Relaxed point defects in Sr2Mo3O8 (R3m)

Each is one defect in a periodic cell, named by the atoms that it adds and removes. Nearby atoms may have rearranged, and its site needn't be the most stable one. Unless it was free, the lattice is the bulk crystal's, which may come from another functional.

O in place of one Sr atom (Mo18O49Sr11, charge +2), loosely relaxed in r2SCAN:
78
Lattice="-2.9271 -8.4499 5.8403 -8.7814 1.69 5.8403 -8.7814 -1.69 -5.8403" pbc="T T T"
Sr -9.401 -3.204 -2.969
O -13.221 -0.809 -1.278
O -10.065 -0.979 -1.166
O -4.336 -0.884 -1.212
O -11.59 -3.353 -1.105
O -7.397 -0.948 -1.028
O -5.882 -3.376 -0.859
O -10.362 -5.926 -0.725
O -8.724 -3.356 -0.726
Mo -11.667 -4.855 -0.071
Mo -13.377 -2.378 -0.063
Mo -14.652 -0.227 -0.103
Mo -4.174 -2.413 0.025
Mo -2.945 -0.222 -0.023
Mo -13.108 -7.725 0.086
Mo -8.779 -0.124 0.085
Mo -10.463 -7.798 0.246
Mo -5.728 -5.085 0.199
Mo -10.022 -2.298 0.234
Mo -7.449 -2.369 0.273
O -14.612 -6.862 1.048
O -13.137 -4.126 1.012
O -10.314 -9.384 1.064
O -13.17 -9.264 1.079
O -4.33 -4.25 1.068
O -11.785 -1.798 1.073
O -10.473 -4.142 1.248
O -5.699 -1.841 1.198
O -8.947 -7.08 1.268
O -11.771 -6.706 1.255
O -7.053 -4.087 1.327
O -14.713 -1.716 1.304
O -2.808 -1.717 1.404
O -8.799 -1.472 1.653
Sr -5.823 0.101 2.52
Sr -8.731 -5.15 2.575
Sr -11.754 0.032 2.569
Sr -15.276 -4.644 2.719
O -17.357 -3.682 3.029
Sr -8.999 -8.674 3.113
Sr -14.396 -8.311 3.082
Sr -5.533 -3.51 3.14
Sr -11.882 -3.442 3.073
O -10.136 -4.339 4.436
O -5.747 -1.5 4.415
O -7.192 0.878 4.429
O -7.369 -4.377 4.475
O -11.792 -1.534 4.481
O -10.419 0.849 4.482
O -8.771 -6.723 4.614
O -14.775 -6.551 4.626
O -2.913 -6.491 4.591
O -13.492 -4.232 4.564
O -8.798 -1.683 4.575
O -11.76 -6.726 4.81
O -5.794 -6.713 4.827
O -17.67 -6.656 4.865
O -4.147 -4.24 4.921
O -16.146 -4.227 5.163
Mo -8.774 -3.54 5.644
Mo -7.2 -0.763 5.618
Mo -10.378 -0.779 5.658
Mo -10.091 -5.785 5.773
Mo -7.493 -5.795 5.813
Mo -16.023 -5.864 5.945
Mo -13.355 -5.748 5.854
O -7.322 -2.491 6.43
O -8.753 -0.036 6.488
O -10.153 -2.462 6.563
O -11.74 -5.08 6.787
O -16.325 -7.563 6.923
O -7.081 -7.51 6.931
O -13.15 -7.449 6.865
O -10.406 -7.419 6.934
O -8.77 -4.973 7.215
O -14.736 -5.036 7.336
Sr -10.236 -3.55 8.666
Sr -11.82 -6.582 8.809

O in place of one Sr atom (Mo18O49Sr11, charge +4), loosely relaxed in r2SCAN:
78
Lattice="-2.9271 -8.4499 5.8403 -8.7814 1.69 5.8403 -8.7814 -1.69 -5.8403" pbc="T T T"
O -8.364 -1.429 -2.997
Sr -8.177 -3.739 -2.87
O -10.288 -5.796 -1.229
O -4.481 -1.034 -1.166
O -6.09 -3.47 -1.106
O -13.23 -0.953 -0.88
O -11.707 -3.281 -0.832
O -10.238 -0.899 -0.786
O -7.383 -0.873 -0.793
O -8.939 -3.328 -0.677
Mo -15.879 -2.482 -0.16
Mo -10.382 -7.369 -0.115
Mo -12.967 -7.348 -0.145
Mo -4.749 -2.486 -0.104
Mo -14.872 -0.062 0.029
Mo -11.663 -5.194 0.051
Mo -13.301 -2.538 0.108
Mo -10.159 -2.4 0.345
Mo -7.396 -2.45 0.28
Mo -8.785 -0.239 0.327
O -10.38 -9.312 0.736
O -13.091 -9.305 0.796
O -2.967 -1.621 0.836
O -16.299 -4.081 0.934
O -4.461 -4.062 0.932
O -14.545 -7.006 0.968
O -8.895 -6.993 1.061
O -13.255 -4.187 1.095
O -7.13 -4.24 1.19
O -10.504 -4.237 1.291
O -11.792 -1.889 1.319
O -5.823 -1.732 1.328
O -11.707 -6.754 1.383
O -14.748 -1.654 1.383
O -8.789 -1.888 1.745
Sr -2.745 -4.885 2.538
Sr -15.118 -5.343 2.615
Sr -8.784 -5.219 2.61
Sr -11.915 0.12 2.597
Sr -5.476 0.276 2.741
Sr -9.31 -8.678 3.023
Sr -12.946 -8.223 3.052
Sr -5.845 -3.412 3.054
Sr -11.861 -3.498 3.179
O -2.906 -6.465 4.449
O -7.161 0.732 4.444
O -4.214 -4.136 4.533
O -8.794 -1.792 4.481
O -5.758 -1.575 4.549
O -10.472 0.741 4.517
O -13.43 -4.415 4.595
O -10.13 -4.381 4.62
O -7.403 -4.384 4.569
O -11.76 -1.513 4.62
O -5.883 -6.871 4.677
O -14.661 -6.786 4.688
O -8.818 -6.754 4.662
O -16.126 -4.35 4.68
O -17.569 -6.775 4.754
O -11.71 -6.898 4.955
Mo -10.13 -1.051 5.445
Mo -5.645 -8.396 5.825
Mo -7.481 -5.89 5.799
Mo -8.728 -3.702 5.791
Mo -15.98 -5.924 5.862
Mo -13.394 -5.896 5.915
Mo -10.093 -5.909 5.931
Mo -14.759 -3.723 5.868
O -8.906 -0.076 6.435
O -10.166 -2.409 6.664
O -7.067 -7.628 6.752
O -16.449 -7.557 6.948
O -11.701 -5.145 6.871
O -13.064 -7.511 7.092
O -10.291 -7.495 7.096
O -14.686 -5.144 7.341
O -8.698 -5.094 7.303
Sr -11.715 -6.666 8.91

O in place of one Sr atom (Mo18O49Sr11, charge -2), loosely relaxed in r2SCAN:
78
Lattice="-2.9271 -8.4499 5.8403 -8.7814 1.69 5.8403 -8.7814 -1.69 -5.8403" pbc="T T T"
Sr -9.615 -3.1 -2.947
O -13.124 -0.805 -1.292
O -10.095 -1.031 -1.151
O -4.31 -0.84 -1.223
O -7.417 -0.979 -1.092
O -11.578 -3.4 -0.977
O -5.831 -3.355 -0.854
O -10.284 -5.951 -0.763
O -8.697 -3.402 -0.813
Mo -15.909 -2.419 -0.151
Mo -13.292 -2.359 -0.064
Mo -14.568 -0.18 -0.071
Mo -12.984 -7.503 -0.002
Mo -4.167 -2.417 0.014
Mo -2.873 -0.152 -0.032
Mo -10.349 -7.653 0.101
Mo -11.785 -5.145 0.118
Mo -8.766 -0.204 0.089
Mo -10.023 -2.422 0.22
Mo -7.436 -2.42 0.214
O -17.504 -1.743 0.731
O -10.21 -9.311 0.989
O -13.16 -9.223 0.988
O -14.576 -6.792 0.98
O -13.154 -4.185 0.98
O -4.34 -4.112 1.115
O -11.766 -1.811 1.12
O -5.727 -1.764 1.151
O -8.79 -7.03 1.266
O -10.447 -4.117 1.272
O -7.091 -4.11 1.313
O -14.625 -1.673 1.336
O -2.799 -1.708 1.402
O -11.665 -6.75 1.466
O -8.743 -1.58 1.637
Sr -5.72 0.129 2.548
Sr -8.776 -5.129 2.591
Sr -11.725 0.055 2.591
Sr -16.242 -5.114 2.867
Sr -14.172 -8.192 3.024
O -18.106 -3.72 3.008
Sr -9.001 -8.674 3.062
Sr -11.974 -3.448 3.051
Sr -5.694 -3.372 3.073
O -10.158 -4.36 4.447
O -7.379 -4.35 4.463
O -11.775 -1.511 4.463
O -5.732 -1.475 4.454
O -10.368 0.86 4.466
O -7.115 0.867 4.455
O -8.748 -6.721 4.596
O -2.844 -6.574 4.553
O -4.139 -4.274 4.556
O -8.726 -1.654 4.597
O -14.719 -6.545 4.682
O -13.354 -4.253 4.7
O -11.717 -6.782 4.84
O -5.795 -6.725 4.808
O -17.516 -6.643 4.844
O -16.074 -4.151 5.016
Mo -8.757 -3.528 5.653
Mo -10.343 -0.735 5.665
Mo -10.061 -5.801 5.792
Mo -7.443 -5.805 5.795
Mo -13.327 -5.788 5.914
Mo -15.889 -5.782 6.041
Mo -14.574 -3.543 6.036
O -10.193 -2.503 6.454
O -7.341 -2.464 6.551
O -16.259 -7.588 6.948
O -13.05 -7.525 6.929
O -10.317 -7.493 6.911
O -11.647 -5.126 6.873
O -7.04 -7.443 6.963
O -8.783 -4.975 7.221
O -14.512 -5.089 7.466
Sr -11.27 -3.178 8.472
Sr -11.696 -6.662 8.817

O in place of one Sr atom (Mo18O49Sr11, charge -4), loosely relaxed in r2SCAN:
78
Lattice="-2.9271 -8.4499 5.8403 -8.7814 1.69 5.8403 -8.7814 -1.69 -5.8403" pbc="T T T"
Sr -8.672 -4.476 -2.854
O -8.754 -2.196 -2.892
Sr -10.879 -1.428 -2.888
Sr -6.656 -1.363 -2.903
O -10.28 -5.811 -1.262
O -13.137 -0.92 -1.235
O -4.424 -0.896 -1.245
O -11.612 -3.268 -0.913
O -5.959 -3.293 -0.941
O -8.802 -3.289 -0.766
O -10.176 -0.8 -0.799
O -7.412 -0.803 -0.811
Mo -12.988 -7.478 -0.1
Mo -10.377 -7.467 -0.106
Mo -15.933 -2.43 -0.107
Mo -14.623 -0.154 -0.137
Mo -2.936 -0.143 -0.133
Mo -11.665 -5.214 0.024
Mo -13.317 -2.413 0.041
Mo -4.261 -2.394 0.01
Mo -10.062 -2.383 0.334
Mo -7.522 -2.386 0.314
Mo -8.787 -0.143 0.314
O -10.223 -9.248 0.695
O -8.814 -6.902 0.943
O -14.581 -6.849 0.887
O -4.49 -4.158 1.048
O -16.182 -4.096 1.022
O -13.14 -4.189 1.1
O -7.212 -4.229 1.241
O -5.766 -1.814 1.249
O -10.397 -4.213 1.272
O -11.814 -1.82 1.277
O -11.692 -6.794 1.379
O -14.726 -1.615 1.402
O -2.853 -1.629 1.395
O -8.777 -1.609 1.81
Sr -14.787 -5.324 2.616
Sr -2.803 -4.881 2.564
Sr -11.905 0.13 2.595
Sr -5.656 0.121 2.607
Sr -8.814 -5.393 2.681
Sr -11.78 -3.443 3.092
Sr -5.875 -3.424 3.071
O -2.897 -6.464 4.397
O -10.437 0.762 4.4
O -7.127 0.751 4.398
O -4.217 -4.16 4.543
O -13.345 -4.29 4.599
O -10.149 -4.306 4.626
O -7.468 -4.324 4.555
O -16.026 -4.248 4.582
O -11.793 -1.56 4.554
O -5.759 -1.567 4.556
O -17.503 -6.725 4.677
O -14.606 -6.682 4.676
O -8.829 -6.716 4.733
O -5.898 -6.719 4.685
O -8.766 -1.747 4.724
O -11.705 -6.741 5.011
Mo -10.393 -0.728 5.727
Mo -15.96 -5.816 5.812
Mo -7.466 -5.83 5.843
Mo -8.756 -3.551 5.835
Mo -13.367 -5.789 5.911
Mo -10.071 -5.793 5.944
Mo -14.705 -3.555 5.885
O -4.403 -7.551 6.548
O -8.776 -0.026 6.53
O -16.328 -7.525 6.849
O -7.065 -7.513 6.889
O -11.718 -5.075 6.948
O -10.071 -2.362 6.858
O -13.112 -7.408 7.103
O -10.317 -7.417 7.121
O -14.7 -5.037 7.321
O -8.709 -4.999 7.341
Sr -11.715 -6.663 8.927

O in place of one Sr atom (Mo18O49Sr11, charge +1, atomic moments summing to 0.8 μB), loosely relaxed in r2SCAN:
78
Lattice="-2.9271 -8.4499 5.8403 -8.7814 1.69 5.8403 -8.7814 -1.69 -5.8403" pbc="T T T"
Sr -9.42 -2.899 -3.032
O -13.222 -0.817 -1.277
O -10.077 -0.987 -1.185
O -4.345 -0.898 -1.192
O -11.606 -3.353 -1.124
O -7.417 -0.985 -1.087
O -5.878 -3.367 -0.874
O -10.366 -5.922 -0.756
O -8.751 -3.379 -0.808
Mo -11.671 -4.858 -0.084
Mo -13.376 -2.378 -0.055
Mo -14.632 -0.208 -0.08
Mo -4.202 -2.497 0.048
Mo -2.972 -0.244 -0.011
Mo -13.097 -7.734 0.103
Mo -8.767 -0.148 0.068
Mo -10.43 -7.808 0.233
Mo -5.854 -5.226 0.157
Mo -7.443 -2.423 0.218
Mo -10.019 -2.333 0.209
O -4.351 -4.19 1.046
O -13.128 -4.141 1.028
O -10.321 -9.379 1.101
O -13.171 -9.259 1.126
O -14.599 -6.847 1.076
O -11.777 -1.803 1.075
O -11.754 -6.695 1.238
O -10.466 -4.159 1.244
O -5.747 -1.834 1.172
O -8.922 -7.052 1.264
O -7.094 -4.114 1.319
O -14.694 -1.709 1.323
O -2.809 -1.74 1.428
O -8.785 -1.514 1.62
Sr -5.823 0.066 2.534
Sr -8.744 -5.141 2.612
Sr -11.771 0.048 2.565
Sr -15.233 -4.661 2.715
O -17.417 -3.533 2.884
Sr -8.962 -8.644 3.127
Sr -14.44 -8.284 3.104
Sr -5.536 -3.529 3.089
Sr -11.858 -3.427 3.086
O -5.752 -1.52 4.433
O -7.184 0.878 4.441
O -7.359 -4.37 4.505
O -10.133 -4.34 4.465
O -11.775 -1.527 4.477
O -10.432 0.859 4.502
O -8.756 -6.716 4.642
O -14.783 -6.528 4.634
O -2.915 -6.51 4.594
O -13.453 -4.244 4.591
O -8.779 -1.677 4.58
O -11.723 -6.749 4.821
O -5.801 -6.707 4.856
O -17.694 -6.643 4.864
O -4.155 -4.247 4.911
O -16.169 -4.173 4.957
Mo -7.188 -0.754 5.63
Mo -8.765 -3.534 5.662
Mo -10.383 -0.767 5.671
Mo -10.099 -5.789 5.809
Mo -7.488 -5.794 5.844
Mo -13.369 -5.766 5.871
Mo -15.966 -5.772 5.968
O -7.332 -2.475 6.475
O -8.744 -0.033 6.504
O -10.137 -2.46 6.576
O -11.689 -5.105 6.845
O -16.35 -7.588 6.921
O -13.109 -7.5 6.874
O -10.379 -7.465 6.927
O -7.082 -7.504 6.974
O -8.774 -4.947 7.248
O -14.594 -5.105 7.407
Sr -10.358 -3.534 8.629
Sr -11.815 -6.635 8.814

O in place of one Sr atom (Mo18O49Sr11, charge +3, atomic moments summing to 0.8 μB), loosely relaxed in r2SCAN:
78
Lattice="-2.9271 -8.4499 5.8403 -8.7814 1.69 5.8403 -8.7814 -1.69 -5.8403" pbc="T T T"
O -8.448 -1.474 -2.961
Sr -8.161 -3.889 -2.839
O -10.29 -5.826 -1.201
O -4.481 -1.028 -1.175
O -6.075 -3.473 -1.124
O -13.176 -0.87 -1.021
O -11.683 -3.294 -0.827
O -10.252 -0.904 -0.819
O -7.392 -0.883 -0.845
O -8.928 -3.334 -0.698
Mo -10.384 -7.462 -0.074
Mo -12.948 -7.375 -0.131
Mo -4.746 -2.488 -0.109
Mo -15.884 -2.439 -0.126
Mo -14.724 -0.163 -0.002
Mo -11.685 -5.198 0.061
Mo -13.371 -2.456 0.108
Mo -10.194 -2.422 0.307
Mo -7.401 -2.45 0.259
Mo -8.79 -0.236 0.284
O -13.111 -9.315 0.843
O -10.302 -9.26 0.772
O -2.979 -1.627 0.847
O -14.575 -7.032 0.995
O -16.339 -4.113 0.966
O -4.458 -4.044 0.953
O -8.854 -6.962 1.062
O -13.205 -4.219 1.109
O -7.12 -4.22 1.191
O -10.484 -4.222 1.283
O -11.795 -1.863 1.303
O -5.833 -1.72 1.309
O -11.72 -6.781 1.41
O -14.83 -1.708 1.455
O -8.804 -1.876 1.705
Sr -15.035 -5.291 2.582
Sr -8.785 -5.193 2.602
Sr -2.735 -4.89 2.583
Sr -11.884 0.114 2.618
Sr -5.503 0.269 2.727
Sr -9.31 -8.674 2.969
Sr -13.078 -8.151 3.069
Sr -11.863 -3.481 3.143
Sr -5.838 -3.375 3.07
O -2.912 -6.483 4.443
O -4.22 -4.154 4.54
O -8.818 -1.757 4.513
O -10.462 0.756 4.525
O -7.138 0.758 4.46
O -8.821 -6.752 4.634
O -13.406 -4.398 4.607
O -10.13 -4.371 4.613
O -7.399 -4.382 4.566
O -11.769 -1.513 4.628
O -5.749 -1.538 4.562
O -5.881 -6.887 4.681
O -14.654 -6.765 4.666
O -16.104 -4.334 4.657
O -17.55 -6.768 4.771
O -11.722 -6.884 4.922
Mo -10.148 -1.039 5.495
Mo -5.647 -8.396 5.828
Mo -7.483 -5.887 5.797
Mo -8.72 -3.7 5.8
Mo -15.989 -5.918 5.859
Mo -13.386 -5.888 5.91
Mo -10.094 -5.905 5.906
Mo -14.744 -3.718 5.867
O -8.959 -0.08 6.518
O -7.097 -7.653 6.735
O -10.196 -2.434 6.668
O -11.694 -5.149 6.875
O -16.394 -7.545 6.971
O -13.06 -7.52 7.074
O -10.298 -7.507 7.062
O -14.682 -5.136 7.34
O -8.705 -5.106 7.297
Sr -11.698 -6.681 8.904

O in place of one Sr atom (Mo18O49Sr11, charge -3, atomic moments summing to 0.8 μB), loosely relaxed in r2SCAN:
78
Lattice="-2.9271 -8.4499 5.8403 -8.7814 1.69 5.8403 -8.7814 -1.69 -5.8403" pbc="T T T"
Sr -9.611 -2.917 -2.998
O -13.128 -0.81 -1.286
O -10.088 -1.024 -1.158
O -4.321 -0.857 -1.218
O -7.419 -0.973 -1.099
O -11.567 -3.377 -0.99
O -10.22 -5.912 -0.94
O -8.71 -3.395 -0.868
O -5.829 -3.362 -0.867
Mo -15.893 -2.411 -0.152
Mo -13.287 -2.4 -0.058
Mo -14.593 -0.16 -0.062
Mo -12.972 -7.497 0.018
Mo -4.173 -2.427 0.021
Mo -2.88 -0.155 -0.015
Mo -10.401 -7.541 0.095
Mo -11.711 -5.249 0.102
Mo -8.766 -0.205 0.095
Mo -10.039 -2.446 0.202
Mo -7.442 -2.429 0.192
O -17.513 -1.746 0.731
O -13.197 -9.27 1.036
O -10.16 -9.323 0.98
O -14.633 -6.8 1.033
O -13.143 -4.135 0.968
O -4.345 -4.127 1.128
O -11.74 -1.8 1.117
O -5.741 -1.776 1.153
O -8.795 -6.993 1.263
O -10.421 -4.136 1.269
O -7.108 -4.12 1.299
O -14.633 -1.682 1.349
O -2.797 -1.722 1.416
O -11.768 -6.807 1.537
O -8.743 -1.602 1.626
Sr -8.775 -5.122 2.622
Sr -11.735 0.038 2.601
Sr -5.726 0.113 2.574
Sr -16.096 -5.188 2.824
O -17.971 -3.629 2.842
Sr -9.005 -8.662 3.033
Sr -14.2 -8.206 3.035
Sr -11.981 -3.464 3.014
Sr -5.706 -3.386 3.076
O -5.739 -1.487 4.447
O -10.169 -4.353 4.475
O -7.382 -4.354 4.481
O -11.773 -1.532 4.48
O -10.379 0.855 4.471
O -7.121 0.865 4.451
O -8.765 -6.72 4.612
O -2.843 -6.565 4.569
O -4.145 -4.271 4.573
O -8.738 -1.666 4.597
O -14.707 -6.54 4.677
O -13.343 -4.255 4.707
O -5.818 -6.738 4.829
O -17.488 -6.644 4.837
O -11.718 -6.774 4.861
O -16.071 -4.164 4.963
Mo -8.757 -3.526 5.669
Mo -10.343 -0.741 5.672
Mo -10.066 -5.799 5.816
Mo -7.443 -5.811 5.821
Mo -13.332 -5.788 5.927
Mo -15.916 -5.785 6.028
Mo -14.589 -3.546 6.024
O -10.187 -2.5 6.5
O -7.348 -2.468 6.559
O -16.233 -7.572 6.948
O -13.055 -7.526 6.946
O -10.324 -7.497 6.932
O -11.654 -5.115 6.905
O -7.08 -7.47 6.962
O -8.786 -4.964 7.245
O -14.535 -5.083 7.465
Sr -11.249 -3.15 8.5
Sr -11.7 -6.657 8.839

O in place of one Mo atom (Mo17O49Sr12, charge +2), loosely relaxed in r2SCAN:
78
Lattice="-2.9271 -8.4499 5.8403 -8.7814 1.69 5.8403 -8.7814 -1.69 -5.8403" pbc="T T T"
Sr -8.869 -1.779 -3.14
O -10.445 -5.665 -1.272
O -13.291 -0.92 -1.266
O -4.352 -0.917 -1.256
O -8.82 -3.281 -1.178
O -7.398 -0.957 -1.215
O -10.121 -0.847 -1.204
O -5.866 -3.428 -1.011
O -11.813 -3.307 -1.04
Mo -11.664 -4.984 -0.199
Mo -14.643 -0.143 -0.067
Mo -7.472 -2.49 0.031
Mo -4.255 -2.473 -0.008
Mo -15.98 -2.416 -0.016
Mo -13.415 -2.367 0.04
Mo -3.021 -0.252 0.019
Mo -8.721 -0.181 0.04
Mo -10.068 -2.345 0.058
Mo -12.874 -7.797 0.156
O -16.17 -4.154 1.04
O -10.392 -4.154 1.046
O -4.478 -4.225 1.05
O -13.087 -3.996 1.042
O -10.239 -9.568 1.107
O -13.35 -9.316 1.143
O -14.567 -6.955 1.057
O -8.526 -6.769 1.136
O -12.047 -6.351 1.126
O -7.172 -4.223 1.065
O -5.86 -1.878 1.071
O -17.595 -1.828 1.054
O -11.69 -1.736 1.061
O -10.973 -8.261 1.233
O -14.716 -1.631 1.44
O -8.762 -1.686 1.501
O -2.993 -1.739 1.469
Sr -14.55 -5.087 2.543
Sr -2.877 -5.061 2.631
Sr -8.787 -4.972 2.637
Sr -5.858 -0.048 2.591
Sr -11.732 0.092 2.586
Sr -8.926 -8.434 2.959
Sr -17.481 -3.396 3.01
Sr -11.682 -3.323 3.015
Sr -14.715 -8.366 3.116
Sr -5.783 -3.411 3.06
O -7.235 0.786 4.538
O -8.703 -6.636 4.584
O -3.168 -6.592 4.59
O -15.951 -4.307 4.554
O -13.215 -4.26 4.571
O -10.116 -4.279 4.625
O -7.38 -4.268 4.596
O -11.715 -1.563 4.578
O -5.883 -1.561 4.615
O -10.375 0.794 4.644
O -17.233 -6.818 4.693
O -4.241 -4.256 4.746
O -11.613 -6.75 4.82
O -14.449 -6.62 4.759
O -8.802 -1.687 4.832
O -5.748 -6.748 4.928
Mo -13.157 -5.819 5.831
Mo -9.972 -5.835 5.841
Mo -14.584 -3.59 5.819
Mo -16.174 -5.796 5.867
Mo -7.41 -5.807 5.862
Mo -8.743 -3.555 5.853
Mo -10.429 -0.776 5.854
O -7.213 -7.553 6.921
O -16.276 -7.54 6.887
O -12.983 -7.544 6.915
O -10.305 -7.528 6.912
O -11.655 -5.179 6.884
O -10.118 -2.488 6.911
O -14.546 -5.286 7.176
O -8.71 -5.061 7.305
Sr -11.717 -6.749 8.887

O in place of one Mo atom (Mo17O49Sr12, charge +4), loosely relaxed in r2SCAN:
78
Lattice="-2.9271 -8.4499 5.8403 -8.7814 1.69 5.8403 -8.7814 -1.69 -5.8403" pbc="T T T"
Sr -8.903 -1.792 -3.122
O -10.373 -5.652 -1.253
O -13.327 -0.898 -1.25
O -4.332 -0.892 -1.271
O -7.396 -0.947 -1.19
O -10.124 -0.849 -1.185
O -8.804 -3.278 -1.144
O -5.86 -3.446 -1.011
O -11.784 -3.307 -1.045
Mo -11.618 -4.983 -0.198
Mo -15.985 -2.471 -0.003
Mo -13.395 -2.378 0.029
Mo -4.221 -2.39 -0.017
Mo -14.739 -0.235 -0.046
Mo -2.994 -0.216 0.01
Mo -7.474 -2.461 0.052
Mo -10.067 -2.347 0.071
Mo -8.731 -0.18 0.053
Mo -12.86 -7.791 0.164
O -14.555 -6.965 1.047
O -13.056 -4.001 1.018
O -13.343 -9.309 1.142
O -8.614 -6.811 1.055
O -12.015 -6.359 1.12
O -4.421 -4.254 1.079
O -16.163 -4.176 1.055
O -7.117 -4.224 1.064
O -10.369 -4.148 1.06
O -5.828 -1.899 1.084
O -17.58 -1.838 1.062
O -11.694 -1.735 1.051
O -10.222 -9.593 1.18
O -10.954 -8.287 1.274
O -14.708 -1.68 1.448
O -8.766 -1.672 1.515
O -2.981 -1.692 1.458
Sr -14.508 -5.103 2.502
Sr -8.753 -4.994 2.625
Sr -5.862 -0.051 2.579
Sr -11.733 0.084 2.573
Sr -2.772 -5.085 2.702
Sr -8.932 -8.421 2.978
Sr -17.383 -3.38 3.044
Sr -11.655 -3.309 3.013
Sr -14.705 -8.382 3.127
Sr -5.761 -3.418 3.115
O -13.246 -4.267 4.5
O -17.485 -6.801 4.634
O -8.714 -6.631 4.596
O -3.151 -6.62 4.617
O -10.118 -4.28 4.629
O -7.387 -4.268 4.614
O -11.705 -1.556 4.607
O -5.869 -1.572 4.616
O -7.273 0.733 4.558
O -10.361 0.793 4.642
O -15.904 -4.36 4.724
O -4.18 -4.264 4.738
O -11.663 -6.755 4.812
O -14.58 -6.565 4.76
O -8.802 -1.705 4.846
O -5.744 -6.732 4.911
Mo -16.405 -5.927 5.714
Mo -13.132 -5.826 5.77
Mo -9.972 -5.826 5.846
Mo -7.411 -5.809 5.868
Mo -8.76 -3.563 5.865
Mo -14.436 -3.432 5.859
Mo -10.406 -0.77 5.862
O -16.261 -7.493 6.818
O -13.018 -7.511 6.891
O -10.333 -7.51 6.915
O -7.208 -7.549 6.909
O -11.732 -5.162 6.886
O -14.68 -5.144 6.9
O -10.099 -2.471 6.936
O -8.726 -5.074 7.319
Sr -11.723 -6.76 8.884

O in place of one Mo atom (Mo17O49Sr12, charge +1, atomic moments summing to 0.9 μB), loosely relaxed in r2SCAN:
78
Lattice="-2.9271 -8.4499 5.8403 -8.7814 1.69 5.8403 -8.7814 -1.69 -5.8403" pbc="T T T"
Sr -8.88 -1.76 -3.164
O -13.281 -0.93 -1.288
O -4.351 -0.914 -1.259
O -10.435 -5.741 -1.213
O -8.818 -3.276 -1.193
O -7.395 -0.954 -1.23
O -10.124 -0.844 -1.215
O -5.855 -3.431 -1.009
O -11.753 -3.3 -1.008
Mo -11.647 -5.069 -0.13
Mo -14.629 -0.167 -0.069
Mo -7.476 -2.479 0.021
Mo -4.243 -2.466 -0.007
Mo -15.953 -2.421 -0.011
Mo -13.385 -2.386 0.026
Mo -8.721 -0.186 0.029
Mo -3.013 -0.234 0.018
Mo -12.863 -7.745 0.119
Mo -10.078 -2.356 0.05
O -13.084 -3.997 1.045
O -10.222 -9.565 1.097
O -13.361 -9.29 1.127
O -14.629 -6.946 1.06
O -8.531 -6.763 1.122
O -16.178 -4.155 1.051
O -7.166 -4.223 1.059
O -4.468 -4.226 1.051
O -10.364 -4.086 1.076
O -5.855 -1.882 1.07
O -17.588 -1.83 1.059
O -11.699 -1.712 1.056
O -10.941 -8.252 1.218
O -12.126 -6.364 1.258
O -14.682 -1.64 1.439
O -8.749 -1.678 1.492
O -2.988 -1.724 1.472
Sr -14.539 -5.087 2.537
Sr -8.788 -4.96 2.631
Sr -5.858 -0.06 2.585
Sr -11.734 0.107 2.583
Sr -2.886 -5.067 2.665
Sr -8.927 -8.429 2.947
Sr -17.513 -3.4 3.023
Sr -11.691 -3.305 3.004
Sr -14.709 -8.364 3.097
Sr -5.77 -3.425 3.07
O -15.948 -4.304 4.536
O -7.224 0.771 4.534
O -8.723 -6.628 4.567
O -3.161 -6.637 4.57
O -13.21 -4.256 4.567
O -10.13 -4.266 4.621
O -7.397 -4.259 4.588
O -11.708 -1.553 4.576
O -5.87 -1.575 4.605
O -10.374 0.799 4.636
O -17.223 -6.817 4.694
O -11.625 -6.738 4.82
O -14.45 -6.614 4.754
O -4.298 -4.329 4.768
O -8.798 -1.686 4.843
O -5.778 -6.751 4.913
Mo -13.16 -5.816 5.829
Mo -9.977 -5.822 5.837
Mo -14.581 -3.593 5.825
Mo -16.169 -5.789 5.862
Mo -7.419 -5.8 5.859
Mo -8.755 -3.558 5.857
Mo -10.427 -0.763 5.858
O -7.235 -7.559 6.907
O -16.272 -7.534 6.878
O -12.982 -7.542 6.913
O -10.301 -7.522 6.903
O -11.667 -5.175 6.893
O -10.131 -2.485 6.918
O -14.55 -5.286 7.177
O -8.724 -5.062 7.309
Sr -11.705 -6.768 8.88
